Relaxed structures: Pmc21 ScAlN2(110) [wurtzite (10-10)] on F-43m BAs(110)

1 cell of ScAlN2(110) on 2 of BAs(110), with [001] along [001]; the film is strained by −0.4% and −3.1% in the plane and +1.9% along its normal. The learned potential PET-MAD placed the film on the substrate, for up to three pairs of terminations. DFT then relaxed up to 6 Å on each side of the interface, with the rest of the substrate held and the rest of the film rigid, and the same atoms of each slab alone.

The strained slab of Pmc21 ScAlN2(110) [wurtzite (10-10)] alone (14 Al, 28 N and 14 Sc atoms), relaxed in r2SCAN+rVV10:
56
Lattice="0 4.7805 0 -6.7606 0 0 0 0 32" pbc="T T F"
Sc -0.12 2.553 6.572
N -3.368 0.646 6.73
N -0.18 0.555 6.708
Al -3.461 2.392 7.074
N -1.838 3.038 7.54
Al -1.792 0.149 7.569
Sc -5.129 0.215 7.64
N -5.137 2.829 7.748
N -1.78 0.456 9.544
Sc -1.698 2.621 9.574
N -4.961 0.612 9.687
Al -5.07 2.486 9.677
Al -3.393 0.116 10.549
N -3.477 3.002 10.487
Sc -6.712 0.227 10.632
N -6.671 2.832 10.686
N -3.371 0.443 12.476
Sc -3.325 2.615 12.505
N -6.554 0.607 12.642
Al -6.643 2.497 12.586
Al -4.987 0.113 13.51
N -5.08 3.012 13.453
Sc -1.551 0.223 13.589
N -1.508 2.817 13.618
N -4.992 0.443 15.429
Al -1.503 2.497 15.539
Sc -4.946 2.615 15.457
N -1.414 0.607 15.595
N -6.701 3.012 16.406
Al -6.608 0.113 16.462
Sc -3.172 0.223 16.542
N -3.129 2.817 16.571
N -6.612 0.443 18.381
Sc -6.567 2.615 18.41
N -3.035 0.607 18.547
Al -3.124 2.497 18.491
Al -1.468 0.113 19.415
N -1.561 3.012 19.358
Sc -4.792 0.223 19.495
N -4.75 2.817 19.524
N -1.447 0.44 21.314
Al -4.725 2.509 21.45
Sc -1.403 2.624 21.361
N -4.64 0.611 21.513
Al -3.046 0.098 22.321
N -3.156 3.001 22.318
Sc -6.42 0.237 22.415
N -6.339 2.843 22.459
N -2.98 0.429 24.252
Al -6.333 2.545 24.439
Sc -2.993 2.611 24.365
N -6.281 0.644 24.454
Al -4.659 4.778 24.915
N -1.183 2.931 25.318
N -4.753 3.035 25.278
Sc -1.237 0.175 25.433
